Relaxed structures from a DFT study of gaseous Ti(SiH3)4; name: tetrakis(silyl)titanium

They can include metastable forms and fragments. An ion may have rearranged or come apart. Learned potentials proposed many of the starting structures.

The neutral form of Ti(SiH3)4 (12 H, 4 Si and 1 Ti atoms, singlet), relaxed in ωB97X-D3(BJ):
17
pbc="F F F"
Ti 0.012 0.006 0.004
Si -1.528 -0.375 2.025
H -1.379 0.723 3.025
H -2.96 -0.422 1.603
H -1.207 -1.665 2.706
Si -0.782 -1.483 -1.931
H -2.009 -0.92 -2.569
H 0.271 -1.599 -2.983
H -1.105 -2.859 -1.45
Si 2.43 -0.609 0.623
H 2.776 -0.117 1.99
H 2.628 -2.089 0.605
H 3.398 -0.005 -0.341
Si -0.116 2.469 -0.714
H -1.523 2.967 -0.67
H 0.39 2.647 -2.108
H 0.705 3.332 0.186

The cation of Ti(SiH3)4 (12 H, 4 Si and 1 Ti atoms, charge +1, doublet), relaxed in ωB97X-D3(BJ):
17
pbc="F F F"
Ti 0.616 0.515 0.733
Si -1.9 -0.442 1.408
H -3.153 0.189 1.871
H -1.676 -1.788 1.978
H -0.835 0.454 2.086
Si -1.384 -0.35 -0.841
H -2.491 0.352 -1.557
H 0.888 -1.322 0.233
H -1.131 -1.648 -1.499
Si 2.446 -1.116 0.315
H 3.071 -1.668 1.537
H 2.984 -1.678 -0.935
H 2.567 0.429 0.244
Si -0.217 1.691 -1.301
H -1.176 2.81 -1.167
H 0.322 1.61 -2.675
H 1.067 1.962 -0.43

The anion of Ti(SiH3)4 (12 H, 4 Si and 1 Ti atoms, charge -1, doublet), relaxed in ωB97X-D3(BJ):
17
pbc="F F F"
Ti -0.012 -0.002 -0.056
Si -1.308 -0.461 2.185
H -0.884 0.363 3.371
H -2.789 -0.188 2.09
H -1.255 -1.872 2.707
Si -0.86 -1.352 -2.158
H -2.269 -1.068 -2.61
H -0.06 -1.195 -3.425
H -0.867 -2.846 -1.944
Si 2.358 -0.665 0.876
H 2.862 0.164 2.028
H 2.506 -2.078 1.376
H 3.465 -0.545 -0.142
Si -0.195 2.475 -0.932
H -1.57 2.949 -1.323
H 0.64 2.828 -2.136
H 0.238 3.493 0.093

The neutral form of Ti(SiH3)3 (9 H, 3 Si and 1 Ti atoms, doublet), relaxed in ωB97X-D3(BJ):
13
pbc="F F F"
Ti 0.459 -0.066 -0.431
Si -1.702 0.085 -1.867
H -2.827 -0.667 -1.235
H -1.533 -0.475 -3.244
H -2.15 1.502 -2.033
Si 1.12 2.133 0.786
H -0.063 3.024 0.974
H 1.692 1.855 2.138
H 2.145 2.934 0.044
Si 0.684 -2.232 0.987
H 1.942 -2.994 0.708
H 0.684 -1.93 2.45
H -0.45 -3.169 0.723

The cation of Ti(SiH3)3 (9 H, 3 Si and 1 Ti atoms, charge +1, triplet), relaxed in ωB97X-D3(BJ):
13
pbc="F F F"
Ti 1.557 -0.023 -0.752
Si -1.149 -0.296 -1.213
H -1.992 0.842 -0.806
H -1.768 -1.085 -2.304
H 0.092 0.251 -1.976
Si 0.628 1.545 0.83
H 0.876 1.496 2.292
H 2.093 1.604 0.169
H 0.003 2.844 0.474
Si -0.325 -1.565 0.551
H 1.226 -1.492 0.454
H -0.736 -1.093 1.885
H -0.504 -3.027 0.396

The anion of Ti(SiH3)3 (9 H, 3 Si and 1 Ti atoms, charge -1, triplet), relaxed in ωB97X-D3(BJ):
13
pbc="F F F"
Ti 0.257 -0.034 -0.244
Si -1.815 0.141 -1.959
H -3.194 0.316 -1.364
H -2.037 -1.045 -2.873
H -1.779 1.277 -2.958
Si 1.215 2.227 0.869
H 0.429 2.825 2.014
H 2.601 2.149 1.473
H 1.361 3.425 -0.045
Si 0.661 -2.374 1.032
H 2.03 -2.591 1.641
H -0.236 -2.684 2.209
H 0.506 -3.632 0.205
